Relaxed surfaces of Nb5Ge3 (I4/mcm)

Miller indices refer to the conventional cell with roughly a = 10.2 Å, c = 5.2 Å. A slab's termination, or an adsorbate's site, needn't be the most stable one. Unless it was free, the lattice is the bulk crystal's, which may come from another functional.

A (001) slab (24 Ge and 40 Nb atoms), relaxed in r2SCAN:
64
Lattice="10.188 0 0 0 10.188 0 0 0 25.0553" pbc="T T F"
Ge 0 0 7.438
Nb 0 5.094 7.471
Ge 6.815 1.731 8.649
Ge 3.373 8.457 8.649
Ge 1.727 3.354 8.69
Ge 8.461 6.835 8.69
Nb 9.466 2.276 8.784
Nb 7.531 4.34 8.846
Nb 2.657 5.848 8.846
Nb 0.722 7.912 8.784
Nb 2.253 0.687 8.852
Nb 4.375 2.755 8.883
Nb 5.813 7.433 8.883
Nb 7.935 9.501 8.852
Nb 5.094 0 9.708
Ge 5.094 5.094 9.665
Ge 0 0 10.001
Nb 0 5.094 9.958
Nb 7.948 0.773 11.242
Nb 5.852 2.889 11.194
Nb 2.851 4.331 11.218
Nb 7.337 5.857 11.218
Nb 4.336 7.299 11.194
Nb 2.24 9.415 11.242
Ge 3.437 1.656 11.251
Nb 0.796 2.26 11.261
Ge 8.535 3.411 11.305
Ge 1.653 6.777 11.305
Nb 9.392 7.928 11.261
Ge 6.751 8.532 11.251
Nb 5.094 0 12.458
Ge 5.094 5.094 12.463
Ge 0 0 12.593
Nb 0 5.094 12.597
Ge 6.747 1.683 13.75
Ge 3.441 8.505 13.75
Nb 2.243 0.763 13.837
Nb 4.298 2.834 13.795
Ge 1.657 3.438 13.804
Nb 7.334 4.321 13.814
Nb 2.854 5.867 13.814
Ge 8.531 6.75 13.804
Nb 5.89 7.354 13.795
Nb 7.945 9.425 13.837
Nb 9.43 2.205 13.861
Nb 0.758 7.983 13.861
Nb 5.094 0 15.097
Ge 5.094 5.094 15.054
Nb 0 5.094 15.348
Ge 0 0 15.391
Nb 7.751 0.754 16.209
Nb 0.719 2.339 16.173
Nb 2.841 4.407 16.204
Nb 7.347 5.781 16.204
Nb 9.469 7.849 16.173
Nb 2.437 9.434 16.209
Nb 5.816 2.818 16.271
Nb 4.372 7.37 16.271
Ge 3.367 1.74 16.365
Ge 8.467 3.363 16.406
Ge 1.721 6.825 16.406
Ge 6.821 8.448 16.365
Nb 5.094 0 17.585
Ge 5.094 5.094 17.617

A (100) slab (18 Ge and 30 Nb atoms), relaxed in r2SCAN:
48
Lattice="5.1376 0 0 0 10.188 0 0 0 30.6282" pbc="T T F"
Nb 2.569 0.777 7.677
Nb 0 9.411 7.677
Ge 0 1.76 8.496
Ge 2.569 8.428 8.496
Nb 2.569 2.736 9.522
Nb 0 7.452 9.522
Ge 1.284 5.094 10.015
Ge 3.853 5.094 10.015
Nb 1.284 0 10.26
Nb 3.853 0 10.26
Nb 0 2.857 10.995
Nb 2.569 7.331 10.995
Ge 2.569 1.68 11.945
Ge 0 8.508 11.945
Nb 2.569 4.343 12.413
Nb 0 5.845 12.413
Nb 0 0.787 13.077
Nb 2.569 9.401 13.077
Ge 0 3.432 13.6
Ge 2.569 6.756 13.6
Nb 2.569 2.283 14.564
Nb 0 7.905 14.564
Ge 1.284 0 15.314
Ge 3.853 0 15.314
Nb 1.284 5.094 15.314
Nb 3.853 5.094 15.314
Nb 0 2.283 16.064
Nb 2.569 7.905 16.064
Ge 2.569 3.432 17.029
Ge 0 6.756 17.029
Nb 2.569 0.787 17.552
Nb 0 9.401 17.552
Nb 0 4.343 18.215
Nb 2.569 5.845 18.215
Ge 0 1.68 18.684
Ge 2.569 8.508 18.684
Nb 2.569 2.857 19.633
Nb 0 7.331 19.633
Nb 1.284 0 20.369
Nb 3.853 0 20.369
Ge 1.284 5.094 20.613
Ge 3.853 5.094 20.613
Nb 0 2.736 21.106
Nb 2.569 7.452 21.106
Ge 2.569 1.76 22.133
Ge 0 8.428 22.133
Nb 0 0.777 22.951
Nb 2.569 9.411 22.951

A (112) slab (30 Ge and 50 Nb atoms), relaxed in r2SCAN:
80
Lattice="7.6483 0 0 0 14.408 0 0 0 26.878" pbc="T T F"
Nb 4.622 3.602 7.487
Ge 1.993 3.602 7.925
Nb 1.825 9.313 8.13
Nb 1.825 12.3 8.13
Ge 0.348 0.058 8.299
Nb 2.864 1.102 8.347
Nb 2.864 6.102 8.347
Ge 0.348 7.146 8.299
Ge 4.268 8.386 8.583
Ge 4.268 13.227 8.583
Nb 5.587 1.141 9.209
Nb 5.587 6.063 9.209
Ge 6.531 3.602 9.445
Nb 6.667 9.277 9.515
Nb 6.667 12.335 9.515
Nb 3.862 10.806 9.585
Nb 3.862 3.602 9.827
Nb 0.996 2.122 10.135
Nb 0.996 5.082 10.135
Ge 1.122 10.806 10.308
Nb 1.993 8.242 10.522
Nb 1.993 13.37 10.522
Ge 7.249 0.013 10.986
Ge 7.249 7.191 10.986
Ge 3.379 1.223 11.077
Ge 3.379 5.981 11.077
Nb 4.791 8.244 11.501
Nb 4.791 13.368 11.501
Ge 5.616 10.806 11.742
Nb 5.793 2.136 11.899
Nb 5.793 5.068 11.899
Nb 3.001 10.806 12.209
Nb 2.959 3.602 12.255
Ge 0.287 3.602 12.608
Nb 0.105 9.364 12.608
Nb 0.105 12.248 12.608
Nb 1.154 1.035 12.969
Nb 1.154 6.169 12.969
Ge 6.354 7.214 13.439
Ge 2.53 8.461 13.439
Ge 2.53 13.151 13.439
Ge 6.354 14.398 13.439
Nb 3.906 1.035 13.909
Nb 3.906 6.169 13.909
Ge 4.773 3.602 14.27
Nb 4.955 9.364 14.27
Nb 4.955 12.248 14.27
Nb 2.101 3.602 14.623
Nb 2.059 10.806 14.669
Nb 6.915 2.136 14.979
Nb 6.915 5.068 14.979
Ge 7.092 10.806 15.136
Nb 0.269 8.244 15.377
Nb 0.269 13.368 15.377
Ge 1.681 1.223 15.801
Ge 1.681 5.981 15.801
Ge 5.459 0.013 15.892
Ge 5.459 7.191 15.892
Nb 3.067 8.242 16.356
Nb 3.067 13.37 16.356
Ge 3.938 10.806 16.57
Nb 4.064 2.122 16.743
Nb 4.064 5.082 16.743
Nb 1.198 3.602 17.051
Nb 1.198 10.806 17.293
Ge 6.178 3.602 17.433
Nb 6.042 9.277 17.363
Nb 6.042 12.335 17.363
Nb 7.121 1.141 17.669
Nb 7.121 6.063 17.669
Ge 0.792 8.386 18.295
Ge 0.792 13.227 18.295
Nb 2.196 1.102 18.531
Nb 2.196 6.102 18.531
Ge 4.712 0.058 18.579
Ge 4.712 7.146 18.579
Nb 3.235 9.313 18.748
Nb 3.235 12.3 18.748
Ge 3.067 3.602 18.953
Nb 0.438 3.602 19.391

A (111) slab (30 Ge and 50 Nb atoms), relaxed in r2SCAN:
80
Lattice="11.4101 0 0 -2.3133 11.1732 0 0 0 25.2372" pbc="T T F"
Ge 8.24 0.929 7.611
Ge 4.203 1.167 8.129
Ge 5.117 5.092 8.137
Ge -1.747 10.764 8.163
Nb 7.684 5.907 8.285
Nb 9.42 8.08 8.289
Nb -0.673 5.155 8.372
Nb 4.06 10.479 8.379
Nb 10.514 2.004 8.463
Nb 2.446 5.969 8.506
Nb 6.358 2.642 8.643
Ge 1.377 3.51 8.732
Nb 0.763 10.033 8.791
Nb 7.11 10.084 8.934
Nb 5.269 7.717 8.995
Ge 0.335 7.472 9.439
Ge 8.689 3.791 9.56
Nb 3.861 3.375 9.942
Nb 2.017 1.127 9.984
Ge 7.576 7.806 10.333
Nb 2.729 8.384 10.271
Nb 8.228 1.227 10.367
Nb 5.206 0.4 10.461
Ge 10.878 0.446 10.525
Ge 4.036 5.984 10.528
Nb 9.699 6.08 10.544
Nb 6.604 5.302 10.721
Nb -1.602 9.27 10.729
Nb 1.369 5.429 10.921
Ge 4.907 9.916 10.87
Nb -0.5 3.137 10.968
Ge 6.037 2.779 11.522
Ge 0.748 10.282 11.573
Ge 1.884 3.116 12.212
Nb 5.42 7.648 12.206
Nb 7.227 9.929 12.204
Nb 8.405 3.811 12.435
Nb 0.21 7.735 12.424
Nb 3.953 1.44 12.535
Ge 9.674 1.412 12.647
Ge 2.815 7 12.59
Nb 8.536 6.972 12.702
Nb 0.868 0.677 12.814
Nb 4.083 4.6 12.802
Nb 7.069 0.764 13.032
Ge -0.805 5.296 13.026
Nb 2.948 9.656 13.034
Ge 6.451 5.633 13.715
Ge 9.427 9.303 13.664
Nb -0.291 2.983 14.316
Nb 1.578 5.274 14.269
Ge 5.268 9.669 14.367
Nb 5.884 3.109 14.516
Nb 0.367 10.315 14.508
Nb 2.79 2.332 14.693
Ge 8.452 2.427 14.709
Ge 1.61 7.966 14.712
Nb 7.283 8.012 14.777
Ge 4.912 0.606 14.904
Nb 4.261 7.185 14.87
Nb 9.759 0.028 14.966
Nb 8.628 5.037 15.296
Nb -0.938 7.285 15.253
Ge 3.799 4.621 15.677
Ge 0.743 0.94 15.798
Nb 7.22 0.694 16.242
Nb 3.065 9.501 16.303
Nb 9.412 9.552 16.446
Ge -0.298 4.902 16.505
Nb 6.131 5.77 16.594
Nb 10.042 2.443 16.731
Nb 1.974 6.408 16.774
Nb 3.068 0.332 16.948
Nb 1.751 3.256 16.865
Nb 6.115 9.106 16.858
Nb 4.805 2.505 16.952
Ge 7.372 3.32 17.101
Ge 8.286 7.245 17.108
Ge 0.512 8.821 17.074
Ge 4.249 7.482 17.627
